Relaxed structures: amorphous Ta79Cu15Ti6

A learned potential made each cell by melting and quenching, and DFT then relaxed it at 0 K.

A cell of the glass, with its volume free (15 Cu, 79 Ta and 6 Ti atoms), relaxed in r2SCAN:
100
Lattice="12.0475 0 0 0 12.0475 0 0 0 12.0475" pbc="T T T"
Ti 0.979 0.722 0.024
Ta 3.643 10.923 0.118
Ta 8.564 3.176 0.225
Ti 2.464 7.55 0.245
Ta 3.616 1.791 0.387
Cu 1.162 10 0.38
Ta 2.618 4.476 0.452
Cu 6.39 1.71 0.682
Ta 8.609 9.24 0.678
Ta 11.75 3.381 0.842
Ta 11.382 8.234 1.202
Cu 10.034 1.344 1.37
Ta 9.82 5.873 1.454
Ta 4.828 6.029 1.6
Ta 11.02 11.07 1.665
Ta 8.08 11.693 1.822
Ta 7.298 4.6 2.165
Ta 3.37 9.308 2.283
Ta 6.199 9.732 2.439
Ta 2.018 11.761 2.437
Ta 4.966 0.225 2.472
Ta 7.277 7.289 2.459
Ta 4.974 3.261 2.642
Ta 1.776 6.918 2.566
Cu 0.897 9.382 2.728
Ta 2.418 2.515 2.799
Ta 9.808 3.424 2.95
Ti 7.417 1.843 2.964
Ti 0.143 4.949 3.024
Ta 12.025 1.483 3.192
Ta 9.174 9.348 3.436
Cu 3.145 4.913 3.451
Ta 4.415 7.63 3.943
Ta 9.728 0.309 4.055
Ta 8.966 5.892 4.319
Ta 11.484 7.713 4.297
Ta 7.184 11.387 4.523
Ta 5.773 5.477 4.598
Ta 4.361 10.598 4.574
Ta 11.959 10.719 4.559
Ta 2.385 0.745 5.034
Ta 5.31 1.466 4.962
Ta 7.481 3.411 4.972
Ta 7.02 8.498 5.026
Ta 2.086 9.054 5.15
Ta 0.979 3.236 5.278
Ta 1.973 6.252 5.265
Cu 10.254 2.882 5.415
Ta 3.786 3.574 5.901
Ta 11.261 5.308 5.9
Ta 9.551 10.388 6.154
Ta 11.631 0.754 6.27
Ta 8.432 1.305 6.541
Ta 9.42 7.422 6.508
Ta 4.784 8.591 6.584
Cu 5.837 10.966 6.665
Cu 6.789 6.436 6.845
Ti 0.185 7.685 6.988
Ta 4.147 5.944 7.301
Ta 2.815 11.175 7.302
Ta 8.895 4.492 7.359
Ti 2.071 2.041 7.535
Ta 6.254 3.582 7.481
Ta 4.847 1.178 7.611
Ta 1.533 4.774 7.605
Cu 7.315 9.019 7.611
Ta 0.193 10.249 7.747
Ta 11.212 2.933 7.996
Ta 2.607 8.381 8.03
Ta 7.38 11.653 8.523
Ta 10.017 0.005 8.553
Ta 9.987 8.971 8.685
Ta 11.192 5.958 8.828
Ta 8.144 6.656 9.014
Cu 8.651 2.233 9.086
Ta 0.539 0.637 9.154
Ta 3.797 3.611 9.185
Cu 5.553 7.812 9.17
Cu 5.757 5.449 9.279
Ta 4.935 10.44 9.26
Ta 3.374 0.861 9.899
Cu 7.496 4.1 9.925
Ta 2.222 6.036 9.869
Ta 6.15 1.739 10.024
Ta 1.953 10.521 9.975
Ta 0.997 3.381 10.205
Ta 0.449 8.231 10.177
Ta 7.697 9.301 10.185
Cu 3.503 8.504 10.382
Ta 9.979 4.516 10.547
Ta 10.707 1.735 10.831
Ta 10.992 10.524 10.857
Ta 9.907 7.429 11.047
Ta 8.583 0.031 11.129
Cu 4.488 6.287 11.059
Ta 7.377 6.196 11.744
Ta 6.204 11.329 11.693
Ta 5.461 3.976 11.761
Ta 0.213 5.888 11.872
Ta 5.594 8.537 11.984

A cell of the glass, with its volume free (15 Cu, 79 Ta and 6 Ti atoms), relaxed in r2SCAN:
100
Lattice="12.0424 0 0 0 12.0424 0 0 0 12.0424" pbc="T T T"
Cu 0.305 10.483 0.059
Ta 5.803 10.601 0.297
Ta 2.094 5.339 0.462
Ta 9.733 4.555 0.802
Ta 9.03 10.926 0.839
Ta 0.132 3.397 0.865
Ta 4.237 7.392 0.911
Cu 3.155 9.892 0.924
Ta 9.967 1.643 1.041
Ta 2.817 2.482 1.174
Ta 7.218 0.954 1.426
Ta 7.52 8.583 1.351
Ta 10.855 8.651 1.463
Cu 1.771 11.948 1.52
Ta 6.776 5.685 1.628
Ta 5.486 3.018 1.929
Ta 4.525 0.254 2.136
Ta 11.748 6.068 2.063
Cu 11.304 11.391 2.073
Cu 1.223 9.819 2.444
Ti 3.927 5.104 2.523
Ta 2.145 7.422 2.667
Ta 8.065 3.255 2.814
Ta 9.265 6.702 2.93
Ta 4.501 9.446 3.067
Ta 0.464 1.46 3.18
Ta 1.371 4.327 3.227
Ta 6.781 10.835 3.17
Ta 9.313 0.586 3.518
Ta 9.179 9.616 3.527
Ta 10.629 3.441 3.687
Cu 2.516 11.683 3.716
Ta 3.402 2.319 3.907
Ta 6.846 7.643 3.893
Ta 11.587 8.22 4.01
Ta 6.362 1.541 4.358
Ta 5.583 4.444 4.461
Ta 4.207 7.102 4.594
Ta 0.148 10.923 4.607
Ta 8.242 5.129 4.853
Ta 2.442 9.344 4.964
Cu 1.478 6.794 5.16
Ta 4.513 11.725 5.333
Ta 2.937 4.79 5.512
Ta 11.073 5.649 5.542
Ta 0.692 3.158 5.685
Ta 7.908 11.488 5.681
Ta 5.731 9.301 5.801
Ti 11.007 0.977 5.854
Ta 8.694 2.369 5.928
Cu 10.15 10.294 5.856
Ta 9.055 7.772 5.973
Ta 1.788 0.692 6.1
Ta 4.19 2.317 6.483
Ta 6.381 6.653 6.577
Ta 0.122 8.426 6.638
Ta 6.506 3.716 6.885
Ta 3.072 7.78 7.354
Ti 8.657 5.235 7.496
Ta 2.256 10.436 7.537
Ta 6.341 0.752 7.573
Cu 11.795 11.124 7.566
Ta 10.721 3.462 7.71
Ta 4.292 5.281 7.801
Ti 1.034 5.812 7.776
Cu 4.72 10.524 7.844
Cu 7.249 10.276 7.98
Ta 9.294 0.584 8.137
Ta 2.193 3.384 8.078
Ta 9.9 9.58 8.266
Ta 10.686 6.768 8.382
Ta 5.476 8.166 8.646
Ta 3.468 0.754 8.722
Ta 0.405 1.325 8.703
Ta 8.138 7.58 8.91
Ta 7.825 2.835 9.025
Cu 5.032 3.005 9.084
Ta 0.824 8.468 9.289
Ta 6.543 5.376 9.558
Cu 1.21 11.046 9.858
Cu 5.594 11.335 9.86
Ta 0.289 4.007 9.982
Cu 9.431 4.869 9.988
Ta 3.007 6.457 10.06
Ta 3.572 9.296 10.243
Ta 10.63 11.468 10.348
Ta 10.172 2.284 10.409
Ta 7.871 9.832 10.507
Ta 2.732 2.955 10.623
Ti 7.86 0.577 10.662
Ta 10.415 8.733 10.852
Ta 11.668 6.331 11.139
Ta 6.061 7.606 11.142
Ta 5.27 1.611 11.389
Ta 3.127 11.896 11.386
Ta 0.518 1.137 11.628
Ta 4.767 4.722 11.716
Ti 8.706 6.708 11.695
Ta 7.495 3.363 11.804
Ta 1.465 8.159 12.023

A cell of the glass, with its volume free (15 Cu, 79 Ta and 6 Ti atoms), relaxed in r2SCAN:
100
Lattice="12.0499 0 0 0 12.0499 0 0 0 12.0499" pbc="T T T"
Ta 7.958 3.377 0.041
Ti 3.115 4.187 0.021
Cu 0.076 4.282 0.196
Ta 1.101 9.307 0.229
Ta 7.608 10.247 0.36
Cu 11.923 0 0.646
Ta 8.5 7.488 0.935
Ta 7.019 1.055 1.078
Ta 10.428 2.365 1.223
Cu 9.817 5.036 1.173
Ta 1.65 6.388 1.181
Ta 3.992 1.385 1.327
Ta 4.609 6.226 1.42
Ta 3.721 8.969 1.363
Ta 1.398 2.381 1.635
Ta 5.57 3.577 1.763
Cu 7.291 5.503 1.825
Ta 9.387 11.845 1.972
Ta 11.241 7.505 2.089
Ta 2.221 11.42 2.079
Ta 11.531 10.315 2.541
Ta 5.879 10.963 2.529
Ta 11.554 4.215 2.929
Ta 6.247 8.192 2.894
Ta 8.252 3.368 3.019
Ta 2.933 4.4 3
Ta 1.579 8.724 3.04
Ta 8.958 9.266 3.064
Ta 11.889 1.044 3.401
Cu 5.65 1.537 3.41
Ta 9.361 6.173 3.507
Ta 3.625 7.154 3.643
Ta 7.937 0.645 4.085
Ta 5.822 5.455 4.054
Ta 0.921 6.194 4.155
Ta 2.834 1.056 4.261
Ta 4.027 10.038 4.32
Ta 1.098 10.791 4.72
Ta 11.438 8.42 4.897
Ta 10.226 11.255 4.922
Ta 4.489 3.164 4.98
Cu 7.779 7.533 4.996
Ti 10.134 2.502 5.114
Ta 1.107 3.395 5.075
Ta 6.949 10.22 5.061
Cu 8.076 4.887 5.309
Cu 7.048 2.722 5.449
Ta 5.267 0.354 5.843
Ti 3.191 5.48 5.766
Ta 2.323 8.351 5.812
Ta 10.741 5.115 5.85
Ta 5.354 7.634 5.89
Cu 9.303 9.019 5.927
Ta 0.309 0.867 6.247
Ta 8.34 0.713 6.73
Ta 2.817 11.27 6.769
Ta 5.789 4.995 6.943
Ta 2.951 2.076 6.994
Ta 0.576 6.537 7.19
Ta 8.2 6.535 7.391
Ta 4.864 9.777 7.389
Cu 10.172 10.846 7.444
Ta 8.889 3.516 7.456
Ta 0.498 9.836 7.486
Ta 7.529 9.218 7.69
Cu 2.254 4.478 7.781
Ta 11.97 3.314 7.86
Ta 5.693 2.467 7.951
Ta 3.084 7.216 8.149
Cu 6.64 11.677 8.13
Ta 10.3 8.451 8.47
Ti 10.499 1.02 8.592
Ta 1.374 0.408 8.741
Ta 10.437 5.742 8.874
Ta 5.691 7.256 8.945
Ta 4.349 0.213 9.067
Ta 7.92 1.788 9.442
Ta 7.284 4.611 9.376
Ta 4.238 4.815 9.405
Ta 2.903 9.83 9.73
Ta 8.745 10.777 9.674
Ta 2.812 2.565 9.844
Ta 0.703 8.042 9.795
Cu 6.056 9.938 9.809
Ti 1.158 5.128 10.014
Ti 11.817 10.886 10.139
Ta 8.178 7.913 10.202
Ta 10.181 3.468 10.3
Cu 6.702 0.059 10.701
Ta 0.204 1.938 10.787
Ta 5.426 2.599 11.004
Ta 3.257 7.096 10.987
Cu 8.788 5.612 11.158
Ta 9.613 0.642 11.338
Ta 2.27 0.194 11.397
Ta 6.019 5.55 11.452
Ta 11.099 6.703 11.476
Ta 5.791 8.358 11.803
Ta 4.745 11.11 11.923
Ta 10.252 9.49 11.963

A cell of the glass, with its volume free (15 Cu, 79 Ta and 6 Ti atoms), relaxed in r2SCAN:
100
Lattice="12.0509 0 0 0 12.0509 0 0 0 12.0509" pbc="T T T"
Ta 11.517 4.286 0.032
Ta 6.152 0.67 0.301
Cu 9.78 6.69 0.348
Ta 3.085 0.241 0.817
Ta 2.205 5.252 0.809
Ta 9.838 9.201 0.794
Ta 4.092 3.001 0.908
Ta 0.519 7.819 0.947
Ta 4.808 10.061 0.944
Ta 0.237 10.993 1.001
Cu 6.711 3.27 1.215
Ti 8.967 4.423 1.397
Ta 5.075 5.534 1.454
Ta 6.667 8.149 1.493
Ta 1.425 2.491 1.591
Ta 7.434 10.8 1.943
Ta 10.811 2.116 1.974
Ta 8.218 1.639 2.463
Ta 3.789 7.756 2.453
Ta 0.096 4.881 2.586
Cu 7.801 6.296 2.674
Ta 2.267 10.01 2.826
Ta 9.997 11.465 2.762
Ta 10.476 6.871 2.859
Ta 5.587 1.491 3.068
Ta 3.156 4.316 3.287
Ta 11.701 9.321 3.261
Ta 2.965 1.354 3.583
Ta 6.498 4.184 3.594
Ta 4.883 10.899 3.6
Ti 0.489 0.066 3.691
Ta 8.989 9.027 3.702
Ta 9.578 4.074 3.894
Ta 1.572 7.1 3.864
Ta 6.378 8.612 4.29
Ta 0.509 2.895 4.38
Ta 7.677 11.529 4.629
Ta 10.082 1.394 4.712
Ta 4.735 6.233 4.786
Ta 8.552 6.581 5.12
Ta 11.749 5.708 5.35
Ta 3.642 8.723 5.284
Ta 7.567 2.389 5.451
Cu 10.787 8.096 5.488
Ti 4.635 3.638 5.591
Ta 0.945 9.715 5.707
Ta 3.01 11.487 5.661
Ta 5.276 0.98 5.782
Cu 2.263 4.889 5.79
Ta 10.453 10.918 5.845
Cu 2.636 2.356 6.016
Ta 0.644 0.656 6.342
Ta 5.679 10.352 6.39
Ta 10.022 3.979 6.511
Ta 7.008 4.838 6.451
Ta 8.511 9.202 6.641
Ta 1.914 7.285 6.892
Cu 0.488 3.344 6.971
Ta 6.473 7.509 7.068
Cu 10.529 1.625 7.233
Ta 8.04 0.171 7.296
Ta 4.293 5.881 7.743
Ta 9.413 6.26 7.842
Ta 11.524 8.473 7.992
Ti 3.065 0.957 8.084
Cu 0.205 5.68 8.054
Cu 4.292 8.566 8.108
Cu 5.35 0.132 8.232
Ta 5.48 2.985 8.168
Ta 2.35 10.06 8.196
Cu 11.972 11.124 8.264
Ta 2.579 3.911 8.399
Ta 8.35 3.074 8.554
Cu 0.612 1.609 8.799
Ta 6.68 9.851 8.814
Ta 6.737 5.578 9.13
Ta 9.392 10.29 9.224
Ta 11.164 3.586 9.412
Ta 10.144 0.731 9.468
Ta 2.12 7.583 9.648
Ta 7.238 0.583 9.892
Ta 8.465 7.851 9.884
Ta 11.283 6.908 10.263
Ta 1.707 11.919 10.35
Cu 1.296 5.282 10.352
Ta 5.266 7.914 10.411
Ta 4.466 10.901 10.376
Ta 4.301 1.711 10.458
Ta 9.14 5.032 10.504
Ta 4.189 4.914 10.562
Ta 11.863 9.698 10.617
Ta 6.54 3.357 10.829
Ti 1.914 2.905 10.895
Ti 7.188 9.924 11.377
Ta 9.089 2.429 11.496
Ta 11.792 1.319 11.569
Ta 2.417 9.569 11.734
Ta 7.106 6.154 11.833
Cu 3.467 7.257 12.007
Ta 9.392 11.813 12.025

A cell of the glass, with its volume free (15 Cu, 79 Ta and 6 Ti atoms), relaxed in r2SCAN:
100
Lattice="12.049 0 0 0 12.049 0 0 0 12.049" pbc="T T T"
Ta 10.056 6.997 0.007
Ta 6.563 0.795 0.088
Ta 4.217 8.837 0.101
Ta 3.207 4.258 0.32
Ta 10.763 1.766 0.386
Ta 0.194 5.486 0.607
Ta 10.271 10.174 0.732
Ta 4.184 11.54 0.815
Ta 9.02 4.047 0.873
Ta 1.619 0.872 0.965
Cu 7.705 6.158 1.263
Ti 6.905 10.458 1.27
Cu 8.775 0.396 1.384
Ta 1.676 10.212 1.417
Ta 4.338 2.081 1.644
Cu 1.249 3.257 1.68
Cu 1.754 7.641 1.712
Cu 6.034 7.916 1.958
Cu 7.157 2.194 2.112
Ta 8.624 8.413 2.099
Ta 5.795 4.453 2.174
Ta 3.771 6.406 2.242
Cu 11.056 3.682 2.41
Ta 11.492 8.494 2.696
Ta 4.332 9.769 2.751
Cu 5.59 0.112 2.994
Cu 9.862 1.748 3.039
Ta 10.053 6.03 3.08
Ta 11.965 11.587 3.078
Ta 0.839 5.446 3.23
Ta 2.723 0.282 3.382
Ta 9.4 10.79 3.406
Ta 3.11 3.655 3.646
Ta 8.271 3.907 3.768
Ta 7.252 6.622 3.953
Ta 0.614 2.115 4.086
Ta 1.912 9.377 4.052
Ta 6.903 9.747 4.221
Ta 7.681 0.74 4.324
Ta 5.573 2.513 4.542
Cu 4.987 5.401 4.454
Ta 9.416 8.262 4.742
Ta 4.791 8.153 4.777
Ta 2.694 6.464 4.986
Ta 10.725 3.908 5.104
Ta 4.204 11.091 5.264
Ta 10.327 0.721 5.408
Ta 11.446 9.924 5.438
Ta 11.919 6.921 5.489
Ta 1.324 4.263 5.864
Cu 6.712 4.741 5.911
Ta 2.916 1.741 5.997
Ta 1.247 11.678 5.952
Cu 8.115 2.769 6.081
Ta 9.174 5.822 6.114
Ta 8.612 10.621 6.22
Ta 6.034 0.624 6.638
Ta 4.067 4.141 6.595
Ta 2.632 8.938 6.621
Ta 7.43 7.862 6.677
Ti 11.954 2.122 6.922
Ta 4.769 6.788 7.143
Ta 5.5 9.698 7.353
Ta 10.396 8.365 7.455
Ti 11.486 4.997 7.844
Ta 2.076 6.295 7.836
Ta 8.611 0.997 7.917
Cu 6.982 5.6 8.09
Ta 10.747 11.332 8.082
Ta 3.555 11.361 8.118
Ti 9.192 3.837 8.22
Cu 4.231 1.975 8.303
Ta 6.496 3.146 8.349
Ta 2.003 3.314 8.433
Ta 1.315 0.596 8.749
Ta 0.844 9.712 8.653
Ta 7.977 9.776 8.787
Ta 9.04 6.85 9.191
Ti 3.403 8.573 9.238
Ti 6.327 0.569 9.379
Ta 10.906 1.84 9.469
Ta 4.329 4.918 9.544
Ta 6.026 7.595 9.487
Ta 11.975 6.969 9.723
Ta 10.341 9.263 10.149
Cu 1.321 4.887 10.213
Ta 5.544 10.464 10.414
Ta 8.419 2.391 10.584
Ta 10.577 4.458 10.632
Ta 7.644 5.158 10.625
Ta 8.826 11.643 10.713
Ta 3.83 1.42 10.759
Ta 2.515 10.879 10.759
Ta 1.102 2.48 11.02
Ta 11.875 11.565 11.002
Ta 2.691 6.727 11.159
Ta 5.824 3.296 11.396
Ta 7.685 8.464 11.439
Ta 0.637 8.648 11.59
Ta 5.386 6.281 11.983

A cell of the glass, with its volume free (15 Cu, 79 Ta and 6 Ti atoms), relaxed in r2SCAN:
100
Lattice="12.0398 0 0 0 12.0398 0 0 0 12.0398" pbc="T T T"
Ta 9.663 1.752 0.046
Ta 2.942 0.291 0.366
Ta 3.029 7.505 0.361
Cu 0.353 6.573 0.479
Ta 2.154 4.806 0.577
Ta 11.993 11.592 0.796
Ta 0.538 2.178 0.919
Ti 5.727 7.945 1.037
Cu 1.924 9.86 1.013
Ta 9 11.293 0.986
Ta 7.117 3.052 1.144
Ta 4.751 5.305 1.399
Ta 11.498 8.846 1.486
Ta 10.196 6.333 1.764
Ta 8.574 8.663 1.872
Ta 3.037 2.605 2.041
Ta 6.403 10.51 1.962
Ta 9.837 3.65 2.107
Cu 0.23 4.791 2.209
Ta 7.39 5.608 2.207
Ta 4.774 0.577 2.601
Ta 7.912 1.044 2.746
Ta 3.794 9.757 2.703
Ta 10.781 1.286 2.778
Ta 1.764 0.199 2.893
Ta 1.43 7.227 2.887
Cu 3.993 7.145 3.058
Cu 3.013 4.805 3.341
Ti 5.395 3.394 3.366
Ta 10.716 10.863 3.361
Ta 0.685 2.868 3.814
Ta 6.311 8.374 3.842
Ta 10.428 8.209 4.044
Ta 1.059 9.807 4.074
Ta 8.179 10.664 4.233
Cu 8.345 6.718 4.347
Ta 10.459 5.208 4.445
Ta 7.971 3.589 4.456
Cu 0.948 5.269 4.543
Ta 5.724 5.865 4.637
Ta 6.426 1.077 4.956
Ta 3.175 2.177 5.081
Ti 9.563 1.157 5.203
Ta 3.389 8.553 5.331
Ta 3.253 11.462 5.27
Ta 0.522 0.428 5.372
Ta 3.211 5.632 5.73
Ta 5.761 10.339 5.723
Ta 0.705 7.702 5.767
Ta 5.429 3.585 6.175
Ta 10.721 10.105 6.176
Ta 8.072 8.731 6.344
Cu 0.846 2.845 6.375
Ta 7.853 5.493 6.607
Ta 10.213 3.729 6.741
Ta 10.204 7.033 6.694
Ta 5.517 7.792 7.011
Ta 1.399 10.169 7.047
Ta 8.172 11.568 7.005
Ta 5.008 0.73 7.193
Ta 7.814 2.314 7.163
Ta 0.531 5.444 7.161
Ta 10.885 0.955 7.6
Ta 2.171 0.882 7.933
Ta 2.92 3.894 7.889
Ta 2.795 7.176 7.94
Ta 3.865 10.09 8.04
Ti 5.322 5.498 8.146
Ta 0.047 8.164 8.67
Cu 11.603 10.879 8.731
Ta 0.261 3.276 8.842
Ta 9.415 9.292 8.775
Ta 6.525 10.123 8.754
Cu 7.736 4.397 8.943
Cu 6.755 0.778 9.092
Ta 10.347 5.56 9.074
Ta 7.698 7.166 9.059
Ta 5.205 2.97 9.175
Ta 9.658 2.698 9.442
Ta 4.236 0.399 9.941
Ta 8.925 11.969 9.9
Ta 1.108 5.809 10.04
Ta 5.163 7.861 9.969
Cu 2.655 8.504 10.019
Ti 1.761 10.821 10.214
Ta 11.915 0.992 10.366
Ta 3.769 5.297 10.416
Cu 7.351 2.546 10.616
Ta 2.335 2.658 10.666
Ta 6.318 5.138 11.031
Ta 10.691 10.184 11.046
Ta 10.256 7.409 11.071
Cu 0.71 8.553 11.257
Ta 7.593 9.528 11.262
Ti 11.419 4.152 11.501
Ta 8.867 4.661 11.539
Ta 4.511 10.059 11.682
Ta 6.496 0.284 11.828
Ta 4.716 2.771 11.926
Cu 7.839 7.036 11.952
